Relaxed structures from a DFT study of self-trapped holes (a peroxide at charge +2) in amorphous In-Ga-Zn oxide (In:Ga:Zn = 3:1:2)

They can include metastable forms and reference structures, such as a clean host or a free molecule. Learned potentials proposed many of the starting structures, and made any amorphous part.

A periodic cell (Ga12In36O96Zn24, charge +2), relaxed in r2SCAN:
168
Lattice="12.9333 0 0 0 12.9333 0 0 0 12.9333" pbc="T T T"
O 7.16 6.763 0.156
O 8.013 4.138 0.28
O 7.094 10.599 0.345
Ga 1.094 4.876 0.42
O 7.668 0.71 0.638
Zn 3.341 2.476 0.691
In 6.105 4.808 0.768
O 10.305 3 0.939
O 12.243 5.125 1.027
O 4.332 5.694 1.005
O 10.681 12.644 0.991
In 8.885 11.565 1.106
Zn 11.198 6.759 1.21
Zn 8.486 7.774 1.241
O 0.152 0.584 1.324
O 1.779 6.521 1.282
Zn 5.899 9.262 1.338
Ga 12.706 11.706 1.272
O 12.114 8.51 1.368
In 1.288 8.636 1.383
O 2.005 3.697 1.506
O 9.603 9.58 1.579
O 1.566 10.966 1.92
In 3.551 11.779 1.991
O 3.067 0.943 2.109
O 5.583 12.572 2.102
In 10.894 1.41 2.207
In 8.905 4.278 2.236
O 9.552 6.372 2.202
Ga 7.271 1.043 2.483
O 7.136 8.413 2.604
In 3.131 5.333 2.651
Ga 11.086 9.416 2.659
O 8.751 2.198 2.812
O 6.871 4.891 2.836
O 4.714 10.06 2.755
O 12.061 10.931 2.889
In 1.192 1.317 3.039
O 8.087 12.254 3.014
O 12.484 2.537 3.145
In 12.532 4.58 3.2
O 1.598 8.649 3.449
Zn 4.161 1.824 3.492
O 6.054 1.876 3.567
O 12.114 6.633 3.689
O 4.222 6.804 3.739
In 6.212 11.288 3.691
O 10.46 4.345 3.808
In 6.368 6.789 3.779
O 4.097 3.829 3.868
Zn 8.399 8.944 4.021
O 1.467 5.226 4.063
In 0.956 10.714 4.122
O 10.552 0.765 4.234
In 3.653 8.771 4.195
In 10.146 6.462 4.306
O 10.374 8.874 4.257
Zn 9.633 2.657 4.581
O 0.522 12.78 4.597
O 2.485 1.77 4.674
In 6.182 3.661 4.677
O 8.244 7.123 4.838
O 3.012 10.7 4.78
In 0.751 7.258 4.912
In 9.049 12.282 4.9
O 7.715 10.451 5.036
In 2.452 3.785 5.316
O 5.503 8.391 5.334
O 5.383 12.245 5.38
O 8.201 3.83 5.48
O 8.086 0.985 5.624
O 6.117 5.594 5.604
O 0.153 9.59 5.745
Zn 11.159 9.869 5.724
In 11.79 0.695 5.897
Zn 1.81 0.472 5.961
O 2.531 7.598 5.978
In 4.387 6.584 6.219
Ga 4.029 11.293 6.193
O 0.55 3.541 6.259
O 10.557 11.743 6.288
O 10.24 5.918 6.424
O 10.719 2.58 6.499
O 5.706 2.664 6.589
In 8.027 5.724 6.571
In 6.327 0.687 6.705
In 6.783 9.236 6.727
In 11.773 4.515 6.751
O 3.533 4.72 6.779
O 12.811 6.585 6.855
In 8.674 2.553 7.116
O 2.751 12.209 7.11
O 0.28 0.797 7.413
O 3.081 2.118 7.463
O 4.886 10.242 7.482
Zn 11.084 7.341 7.612
O 10.926 9.267 7.582
Zn 1.592 7.071 7.726
O 7.684 7.534 7.659
Zn 0.202 9.865 7.682
Zn 1.169 2.547 7.767
Ga 4.495 3.42 7.81
O 7.751 10.61 8.012
O 4.496 7.485 8.149
O 7.772 1.14 8.244
In 9.864 10.947 8.231
Ga 3.485 0.515 8.29
O 8.498 4.312 8.293
O 5.217 12.913 8.38
O 5.489 4.822 8.616
O 1.572 8.796 8.72
In 3.605 9.253 8.877
O 2.413 5.901 9.04
O 11.699 4.275 9.057
O 12.76 10.964 9.209
In 6.094 11.191 9.211
Zn 0.424 12.758 9.165
Ga 4.266 6.031 9.253
O 10.085 6.855 9.257
Ga 8.324 7.425 9.366
O 1.139 3.219 9.582
Zn 9.803 4.863 9.555
O 12.415 5.453 9.648
O 9.971 12.389 9.605
O 2.276 0.468 9.659
Zn 7.01 4.273 9.669
O 4.294 2.801 9.784
In 8.296 0.77 10.141
Ga 1.268 4.993 10.078
Zn 12.294 2.628 10.28
O 5.151 9.613 10.29
O 7.61 6.026 10.41
Zn 2.586 2.332 10.46
O 2.656 10.704 10.516
O 7.837 8.718 10.566
In 0.792 9.721 10.698
O 12.564 0.78 10.81
O 7.17 2.642 10.785
O 7.149 12.036 10.823
Zn 11.178 6.821 10.918
O 4.573 6.514 10.974
O 12.184 8.422 11.088
Ga 5.398 2.358 11.223
O 9.76 1.467 11.437
In 6.199 7.726 11.443
Zn 7.986 10.38 11.418
In 3.082 12.591 11.427
O 4.971 0.583 11.46
O 10.329 4.941 11.464
In 10.927 12.581 11.537
O 1.818 5.383 11.758
Zn 3.795 9.773 11.921
O 12.818 3.297 12.103
Zn 8.627 5.804 12.148
O 9.707 10.908 12.059
O 2.354 1.503 12.21
O 2.06 8.705 12.375
In 10.992 9.339 12.534
O 12.497 11.006 12.482
Zn 0.463 1.463 12.57
In 3.265 6.856 12.582
O 10.052 7.402 12.596
Zn 8.556 2.329 12.691
Ga 11.261 3.987 12.732
O 5.04 3.079 12.905
O 4.826 8.46 12.91
O 4.019 11.456 12.921
In 6.034 12.415 12.859

A periodic cell (Ga12In36O96Zn24, charge +2), relaxed in HSE06:
168
Lattice="12.9333 0 0 0 12.9333 0 0 0 12.9333" pbc="T T T"
O 7.163 6.74 0.146
O 7.999 4.128 0.289
Ga 1.109 4.886 0.428
O 7.109 10.621 0.353
O 7.633 0.733 0.644
Zn 3.33 2.459 0.676
In 6.101 4.791 0.776
O 10.302 3.017 0.939
O 10.611 12.71 0.949
O 12.257 5.132 1.025
O 4.339 5.691 0.994
In 8.889 11.567 1.113
Zn 11.201 6.766 1.205
Zn 8.498 7.754 1.232
O 0.154 0.552 1.33
O 1.8 6.512 1.292
Ga 12.819 11.667 1.283
O 12.127 8.507 1.393
In 1.293 8.597 1.406
Zn 5.908 9.27 1.351
O 2.026 3.707 1.49
O 9.624 9.606 1.593
O 1.618 10.958 1.95
In 3.579 11.786 1.989
O 3.058 0.934 2.13
O 5.584 12.57 2.113
In 10.878 1.414 2.197
In 8.901 4.273 2.23
O 9.563 6.354 2.198
Ga 7.269 1.056 2.483
In 3.15 5.327 2.645
O 7.15 8.389 2.595
Ga 11.103 9.436 2.666
O 8.752 2.204 2.812
O 6.872 4.891 2.833
O 4.733 10.072 2.778
O 12.106 10.93 2.876
In 1.179 1.298 3.045
O 8.083 12.265 3.016
O 12.488 2.534 3.094
In 12.524 4.567 3.188
Zn 4.148 1.841 3.499
O 1.603 8.64 3.463
O 6.048 1.893 3.558
O 12.12 6.604 3.712
O 4.239 6.813 3.713
In 6.214 11.311 3.705
O 10.459 4.343 3.796
In 6.378 6.782 3.776
O 4.096 3.84 3.874
O 1.464 5.208 4.036
Zn 8.409 8.939 4.012
In 0.982 10.711 4.142
O 10.56 0.769 4.23
In 3.668 8.761 4.198
In 10.152 6.45 4.296
O 10.388 8.885 4.254
Zn 9.635 2.666 4.58
O 0.529 12.778 4.601
O 2.454 1.798 4.669
In 6.181 3.66 4.682
O 8.26 7.108 4.825
O 3.024 10.666 4.808
In 0.773 7.212 4.9
In 9.043 12.302 4.889
O 7.713 10.45 5.019
In 2.441 3.799 5.309
O 5.507 8.372 5.342
O 5.394 12.247 5.394
O 8.193 3.825 5.49
O 8.088 0.982 5.639
O 6.127 5.593 5.597
Zn 11.163 9.879 5.731
O 0.155 9.644 5.758
In 11.777 0.684 5.897
Zn 1.803 0.493 5.967
O 2.538 7.557 5.959
In 4.399 6.572 6.218
Ga 4.039 11.297 6.199
O 0.552 3.587 6.278
O 10.531 11.762 6.28
O 10.246 5.916 6.415
O 10.722 2.585 6.496
O 5.679 2.655 6.576
In 8.037 5.727 6.558
In 6.331 0.702 6.71
In 6.783 9.235 6.715
In 11.77 4.529 6.762
O 3.538 4.714 6.758
O 12.809 6.607 6.845
In 8.69 2.563 7.116
O 2.765 12.229 7.094
O 0.26 0.806 7.406
O 3.064 2.116 7.469
O 4.884 10.229 7.475
Zn 11.074 7.362 7.6
O 7.678 7.531 7.646
O 10.887 9.287 7.577
Zn 1.598 7.068 7.722
Zn 0.249 9.892 7.678
Zn 1.158 2.558 7.767
Ga 4.479 3.413 7.802
O 7.736 10.601 8.002
O 4.473 7.464 8.14
O 7.773 1.171 8.24
In 9.834 10.957 8.213
Ga 3.491 0.519 8.289
O 8.505 4.32 8.283
O 5.218 12.897 8.362
O 5.452 4.8 8.637
O 1.604 8.799 8.721
In 3.623 9.236 8.872
O 2.397 5.873 9.034
O 11.699 4.3 9.057
O 12.795 10.957 9.211
In 6.092 11.186 9.203
Zn 0.418 12.762 9.176
Ga 4.242 6.023 9.254
O 10.074 6.884 9.258
Ga 8.304 7.429 9.359
O 1.119 3.211 9.594
Zn 7.007 4.264 9.646
Zn 9.803 4.896 9.552
O 12.404 5.441 9.641
O 9.945 12.363 9.611
O 2.287 0.443 9.658
O 4.282 2.76 9.778
In 8.277 0.763 10.126
Ga 1.249 4.987 10.084
Zn 12.282 2.617 10.296
O 5.123 9.643 10.273
O 7.616 6.018 10.395
Zn 2.57 2.308 10.45
O 7.79 8.718 10.554
O 2.633 10.702 10.566
In 0.796 9.721 10.698
O 12.533 0.76 10.82
O 7.151 2.635 10.77
O 7.146 12.028 10.805
Zn 11.156 6.861 10.92
O 4.553 6.553 10.959
O 12.204 8.436 11.119
Ga 5.389 2.349 11.219
O 9.731 1.474 11.405
Zn 7.997 10.381 11.42
In 3.097 12.581 11.426
O 4.974 0.574 11.477
O 10.334 4.963 11.476
In 6.2 7.706 11.458
In 10.884 12.602 11.558
O 1.798 5.397 11.758
Zn 3.796 9.772 11.939
O 12.796 3.278 12.109
Zn 8.614 5.777 12.141
O 9.721 10.897 12.062
O 2.344 1.471 12.205
O 2.078 8.687 12.419
O 12.511 10.993 12.521
Zn 0.454 1.444 12.574
In 3.273 6.856 12.586
O 10.056 7.439 12.609
In 11.018 9.357 12.559
Zn 8.546 2.321 12.685
Ga 11.263 4.001 12.74
O 5.027 3.087 12.89
O 4.852 8.462 12.908
O 4.035 11.463 12.93
In 6.042 12.418 12.867

A periodic cell (Ga12In36O96Zn24, charge +1, net moment 1 μB), relaxed in r2SCAN:
168
Lattice="12.9333 0 0 0 12.9333 0 0 0 12.9333" pbc="T T T"
O 4.823 8.471 0.025
O 8.011 4.13 0.244
O 7.139 6.738 0.205
O 7.101 10.62 0.326
Ga 1.102 4.911 0.504
O 7.635 0.771 0.628
Zn 3.333 2.508 0.636
In 6.111 4.808 0.74
O 10.624 12.71 0.835
O 10.281 2.984 0.934
O 4.308 5.633 1.009
O 12.247 5.056 1.071
In 8.909 11.55 1.08
Zn 11.182 6.696 1.208
Ga 12.869 11.653 1.25
O 0.189 0.546 1.272
O 1.799 6.517 1.34
Zn 8.519 7.75 1.252
O 12.123 8.429 1.386
In 1.287 8.626 1.409
Zn 5.94 9.268 1.354
O 2.003 3.673 1.536
O 9.638 9.613 1.619
O 1.676 10.952 1.916
In 3.608 11.821 1.992
O 3.132 0.994 2.109
O 5.607 12.617 2.114
In 10.865 1.363 2.19
In 8.914 4.269 2.206
O 9.562 6.361 2.255
Ga 7.254 1.011 2.482
O 7.169 8.392 2.616
In 3.166 5.313 2.705
Ga 11.135 9.392 2.664
O 8.758 2.151 2.844
O 4.754 10.081 2.768
O 12.19 10.853 2.821
O 6.882 4.844 2.857
In 1.22 1.345 2.967
O 8.049 12.201 2.953
O 12.451 2.468 3.174
In 12.504 4.505 3.329
Zn 4.172 1.878 3.546
O 1.635 8.648 3.471
O 6.096 1.836 3.689
O 12.147 6.569 3.748
O 4.274 6.821 3.727
In 6.22 11.295 3.721
O 10.399 4.312 3.785
In 6.414 6.764 3.793
O 10.699 0.22 3.927
O 4.146 3.837 3.935
Zn 8.458 8.893 4.015
O 1.495 5.194 4.088
In 1.034 10.703 4.129
In 3.699 8.782 4.222
O 10.426 8.853 4.264
In 10.193 6.381 4.382
O 0.659 12.76 4.526
O 2.449 1.838 4.643
Zn 9.477 2.674 4.601
In 6.216 3.678 4.774
O 3.085 10.712 4.828
In 9.101 12.148 4.791
O 8.298 7.089 4.871
In 0.801 7.236 4.926
O 7.751 10.405 5.015
O 8.015 0.904 5.369
In 2.417 3.79 5.416
O 5.538 8.405 5.367
O 5.488 12.261 5.438
O 6.152 5.621 5.646
In 11.824 0.49 5.683
O 8.208 3.778 5.69
Zn 11.195 9.849 5.728
O 0.187 9.672 5.767
Zn 1.859 0.51 5.963
O 2.582 7.633 5.978
O 10.586 2.101 6.061
Ga 4.093 11.36 6.229
In 4.433 6.636 6.265
O 10.529 11.684 6.274
O 0.475 3.721 6.364
O 10.329 5.882 6.527
O 5.55 2.668 6.577
In 8.069 5.741 6.633
In 6.415 0.814 6.73
In 6.811 9.281 6.747
O 3.531 4.805 6.787
O 12.862 6.84 6.881
O 2.877 12.341 7.133
O 0.256 0.71 7.301
O 2.941 2.204 7.403
In 9.224 2.794 7.426
In 12.082 4.872 7.414
O 4.909 10.279 7.527
Zn 10.967 7.433 7.627
O 10.921 9.315 7.6
Zn 0.979 2.479 7.747
O 7.679 7.575 7.681
Zn 0.218 9.868 7.7
Ga 4.4 3.464 7.821
Zn 1.652 7.142 7.791
O 8.054 1.211 8.028
O 7.747 10.679 8.015
O 4.459 7.506 8.209
In 9.861 10.989 8.222
Ga 3.556 0.697 8.335
O 5.307 0.106 8.399
O 8.444 4.499 8.396
O 10.984 3.375 8.675
O 5.37 4.786 8.744
O 1.605 8.857 8.764
In 3.619 9.308 8.933
O 2.357 5.869 9.082
Zn 0.423 12.747 9.107
O 12.736 10.961 9.215
In 6.081 11.25 9.218
Ga 4.178 6.051 9.308
O 10.031 6.883 9.291
Ga 8.28 7.42 9.407
O 0.932 3.252 9.535
O 12.423 5.68 9.456
O 2.255 0.476 9.624
Zn 9.993 4.84 9.574
O 9.934 12.41 9.607
O 4.165 2.595 9.67
Zn 6.989 4.344 9.7
In 8.277 0.825 10.031
Zn 11.982 2.517 10.145
Ga 1.075 5.047 10.094
O 5.137 9.703 10.339
Zn 2.376 2.372 10.405
O 7.493 6.096 10.485
O 7.088 2.609 10.641
O 7.781 8.747 10.568
O 2.627 10.73 10.583
In 0.764 9.77 10.748
O 12.534 0.703 10.764
Zn 11.371 6.793 10.762
O 7.178 12.095 10.805
O 4.521 6.571 11.008
Ga 5.33 2.331 11.124
O 12.192 8.435 11.133
O 9.738 1.54 11.34
O 4.958 0.562 11.428
Zn 7.991 10.413 11.382
In 3.055 12.626 11.416
O 10.38 5.024 11.496
In 6.188 7.728 11.494
In 10.875 12.603 11.533
O 1.735 5.353 11.787
O 12.677 3.193 11.96
Zn 3.786 9.795 11.977
O 9.725 10.869 12.028
Zn 8.655 5.857 12.135
O 2.317 1.538 12.179
O 2.069 8.693 12.413
Zn 0.399 1.442 12.486
O 12.553 10.924 12.511
In 3.239 6.844 12.612
In 10.981 9.301 12.563
Zn 8.586 2.317 12.679
Ga 11.26 3.968 12.726
O 9.978 7.426 12.676
O 5.009 3.114 12.787
In 6.049 12.439 12.836
O 4.035 11.501 12.925

A periodic cell (Ga12In36O96Zn24, charge +1, net moment 1 μB), relaxed in HSE06:
168
Lattice="12.9333 0 0 0 12.9333 0 0 0 12.9333" pbc="T T T"
O 4.863 8.48 0.019
O 4.057 11.506 0.008
O 8.003 4.122 0.247
O 7.138 6.708 0.183
O 7.122 10.652 0.336
Ga 1.116 4.926 0.495
O 7.57 0.827 0.641
Zn 3.312 2.491 0.621
In 6.109 4.793 0.73
O 10.506 12.81 0.774
O 10.275 3 0.934
O 4.323 5.642 0.994
O 12.259 5.068 1.053
In 8.914 11.547 1.092
Zn 11.173 6.701 1.197
Zn 8.516 7.719 1.246
O 0.169 0.5 1.289
O 1.818 6.507 1.348
Ga 0.052 11.601 1.278
O 12.129 8.416 1.418
In 1.285 8.581 1.443
Zn 5.947 9.283 1.372
O 2.024 3.696 1.509
O 9.669 9.654 1.646
O 1.739 10.947 1.977
In 3.638 11.83 1.998
O 3.107 0.985 2.119
O 5.606 12.616 2.134
In 10.855 1.365 2.184
In 8.905 4.264 2.201
O 9.567 6.341 2.251
Ga 7.247 1.045 2.487
O 7.184 8.365 2.602
In 3.19 5.304 2.69
Ga 11.16 9.403 2.682
O 6.881 4.846 2.841
O 4.781 10.092 2.801
O 12.243 10.839 2.832
O 8.771 2.16 2.87
In 1.202 1.306 2.989
O 8.045 12.231 2.959
O 12.46 2.473 3.113
In 12.508 4.5 3.285
Zn 4.165 1.888 3.531
O 1.631 8.635 3.497
O 6.096 1.85 3.689
O 4.287 6.833 3.694
In 6.223 11.327 3.74
O 10.416 4.323 3.761
O 12.155 6.544 3.757
In 6.418 6.753 3.782
O 10.714 0.218 3.922
O 4.137 3.85 3.93
Zn 8.467 8.877 4.006
O 1.495 5.174 4.056
In 3.711 8.772 4.226
In 1.06 10.703 4.167
O 10.44 8.87 4.274
In 10.205 6.372 4.371
O 0.653 12.76 4.55
O 2.423 1.852 4.641
Zn 9.535 2.722 4.602
In 9.142 12.099 4.745
In 6.209 3.673 4.761
O 8.311 7.064 4.851
In 0.836 7.161 4.903
O 3.097 10.678 4.86
O 7.755 10.4 4.991
O 8.036 0.819 5.446
In 2.415 3.794 5.395
O 5.543 8.381 5.37
O 5.488 12.263 5.459
O 6.16 5.613 5.631
In 11.812 0.489 5.701
O 8.207 3.766 5.681
O 0.197 9.767 5.818
Zn 11.215 9.845 5.756
Zn 1.854 0.532 5.983
O 2.592 7.592 5.957
O 10.61 2.115 6.065
Ga 4.091 11.358 6.247
In 4.443 6.616 6.257
O 10.513 11.696 6.271
O 0.496 3.763 6.384
O 10.334 5.886 6.515
O 5.542 2.671 6.574
In 8.078 5.734 6.61
In 6.367 0.822 6.75
In 6.801 9.265 6.737
O 3.537 4.792 6.763
O 12.861 6.855 6.852
O 2.888 12.358 7.135
O 0.24 0.722 7.314
O 2.93 2.193 7.403
In 9.24 2.798 7.416
In 12.081 4.892 7.401
O 4.905 10.264 7.522
Zn 10.954 7.449 7.614
O 10.856 9.328 7.604
Zn 0.973 2.497 7.745
O 7.681 7.566 7.663
Zn 0.285 9.924 7.725
Ga 4.375 3.454 7.81
Zn 1.643 7.156 7.778
O 8.05 1.22 7.982
O 7.716 10.66 7.999
O 4.465 7.485 8.189
In 9.809 10.996 8.194
O 5.296 0.087 8.409
Ga 3.547 0.704 8.362
O 8.445 4.498 8.37
O 10.983 3.401 8.668
O 5.317 4.752 8.78
O 1.642 8.862 8.769
In 3.641 9.277 8.928
O 2.35 5.865 9.06
Zn 0.401 12.752 9.128
In 6.074 11.235 9.213
Ga 4.161 6.053 9.304
O 10.022 6.898 9.287
O 12.762 10.952 9.253
O 12.431 5.692 9.431
Ga 8.268 7.429 9.395
O 0.928 3.256 9.547
O 2.245 0.448 9.639
Zn 9.988 4.858 9.562
O 9.867 12.396 9.589
O 4.137 2.536 9.655
Zn 6.981 4.345 9.663
In 8.215 0.831 9.991
Zn 11.977 2.533 10.147
Ga 1.076 5.055 10.08
O 5.11 9.727 10.322
Zn 2.349 2.34 10.414
O 7.493 6.096 10.464
O 7.042 2.601 10.586
O 7.744 8.754 10.552
O 2.606 10.726 10.646
Zn 11.388 6.816 10.725
O 12.473 0.692 10.773
In 0.764 9.78 10.789
O 7.167 12.089 10.789
O 4.494 6.631 10.986
Ga 5.307 2.323 11.112
O 12.218 8.43 11.175
O 9.666 1.559 11.286
Zn 8.009 10.418 11.386
In 3.065 12.612 11.427
O 4.95 0.559 11.453
O 10.392 5.046 11.495
In 6.195 7.708 11.5
In 10.779 12.654 11.511
O 1.718 5.379 11.774
O 12.65 3.167 11.968
Zn 3.794 9.796 11.999
O 9.752 10.863 12.027
Zn 8.654 5.846 12.12
O 2.288 1.498 12.184
Zn 0.367 1.409 12.496
O 2.094 8.68 12.477
In 3.253 6.853 12.619
In 11.006 9.31 12.589
O 12.606 10.856 12.582
Zn 8.584 2.308 12.688
Ga 11.258 3.981 12.728
O 9.963 7.464 12.697
O 4.978 3.133 12.755
In 6.053 12.449 12.848
